Relaxed crystal structures

Ho6TlGa2 (Immm), relaxed in r2SCAN:
{"group": "Immm", "cell": {"a": 9.567, "b": 9.618, "c": 10.474}, "sites": [["Ho", "8l", 0, 0.202, 0.2396], ["Ho", "8m", 0.2988, 0, 0.3211], ["Ho", "8n", 0.2774, 0.1819, 0], ["Tl", "2a", 0, 0, 0], ["Tl", "2c", 0.5, 0.5, 0], ["Ga", "4g", 0, 0.3542, 0], ["Ga", "4j", 0.5, 0, 0.1203]]}

Ho5Tl4 (P63/mcm), relaxed in r2SCAN:
{"group": "P6_3/mcm", "cell": {"a": 9.188, "c": 6.682}, "sites": [["Ho", "4d", "1/3", "2/3", 0], ["Ho", "6g", 0.2853, 0, 0.25], ["Tl", "2b", 0, 0, 0], ["Tl", "6g", 0.6229, 0, 0.25]]}

Ho4Tl5 (P63/mcm), relaxed in r2SCAN:
{"group": "P6_3/mcm", "cell": {"a": 9.233, "c": 6.508}, "sites": [["Ho", "2b", 0, 0, 0], ["Ho", "6g", 0.3701, 0, 0.25], ["Tl", "4d", "1/3", "2/3", 0], ["Tl", "6g", 0.7026, 0, 0.25]]}

HoTl3 (Pm-3m), no spin, relaxed in r2SCAN:
{"group": "Pm-3m", "cell": {"a": 4.709}, "sites": [["Ho", "1a", 0, 0, 0], ["Tl", "3c", 0, 0.5, 0.5]]}

Ho2Tl3 (P4/m), relaxed in r2SCAN:
{"group": "P4/m", "cell": {"a": 7.655, "c": 4.516}, "sites": [["Ho", "4j", 0.1948, 0.3684, 0], ["Tl", "1a", 0, 0, 0], ["Tl", "1d", 0.5, 0.5, 0.5], ["Tl", "4k", 0.107, 0.6765, 0.5]]}

HoTlIn (Cmmm), relaxed in r2SCAN:
{"group": "Cmmm", "cell": {"a": 4.618, "b": 14.203, "c": 4.698}, "sites": [["Ho", "4i", 0, 0.3458, 0], ["Tl", "2a", 0, 0, 0], ["Tl", "2c", 0.5, 0, 0.5], ["In", "4j", 0, 0.1807, 0.5]]}

Ho3Tl5 (Cmcm), relaxed in r2SCAN:
{"group": "Cmcm", "cell": {"a": 9.955, "b": 8.057, "c": 10.424}, "sites": [["Ho", "4c", 0, 0.1147, 0.25], ["Ho", "8e", 0.2946, 0, 0], ["Tl", "4c", 0, 0.5032, 0.25], ["Tl", "8f", 0, 0.197, 0.5373], ["Tl", "8g", 0.2212, 0.7922, 0.25]]}

Ho5Tl3 (I4/mcm), relaxed in r2SCAN:
{"group": "I4/mcm", "cell": {"a": 7.97, "c": 14.207}, "sites": [["Ho", "4c", 0, 0, 0], ["Ho", "16l", 0.1609, 0.6609, 0.1509], ["Tl", "4a", 0, 0, 0.25], ["Tl", "8h", 0.3651, 0.8651, 0]]}

Ho5Tl3 (P63/mcm), relaxed in r2SCAN:
{"group": "P6_3/mcm", "cell": {"a": 8.915, "c": 6.593}, "sites": [["Ho", "4d", "1/3", "2/3", 0], ["Ho", "6g", 0.2365, 0, 0.25], ["Tl", "6g", 0.5979, 0, 0.25]]}

Ho5Tl2Ga (I4/mcm), relaxed in r2SCAN:
{"group": "I4/mcm", "cell": {"a": 11.848, "c": 6.074}, "sites": [["Ho", "4b", 0, 0.5, 0.25], ["Ho", "16k", 0.0813, 0.2098, 0], ["Tl", "8h", 0.1604, 0.6604, 0], ["Ga", "4a", 0, 0, 0.25]]}

Ho3Tl (Pm-3m), relaxed in r2SCAN:
{"group": "Pm-3m", "cell": {"a": 4.8}, "sites": [["Ho", "3c", 0, 0.5, 0.5], ["Tl", "1a", 0, 0, 0]]}

Ho (P-6m2), no spin, relaxed in r2SCAN:
{"group": "P-6m2", "cell": {"a": 10.79, "c": 11.096}, "sites": [["Ho", "1c", "1/3", "2/3", 0], ["Ho", "1e", "2/3", "1/3", 0], ["Ho", "6l", 0.3375, 0.0031, 0], ["Ho", "1b", 0, 0, 0.5], ["Ho", "1d", "1/3", "2/3", 0.5], ["Ho", "1f", "2/3", "1/3", 0.5], ["Ho", "6m", 0.3322, -0.0009, 0.5], ["Ho", "6n", 0.1102, 0.8898, 0.2497], ["Ho", "6n", 0.4448, 0.5552, 0.2482], ["Ho", "6n", 0.7771, 0.2229, 0.2509]]}

Ho5Tl4 (P63/mcm), relaxed in PBEsol:
{"group": "P6_3/mcm", "cell": {"a": 9.135, "c": 6.544}, "sites": [["Ho", "4d", "1/3", "2/3", 0], ["Ho", "6g", 0.2894, 0, 0.25], ["Tl", "2b", 0, 0, 0], ["Tl", "6g", 0.626, 0, 0.25]]}
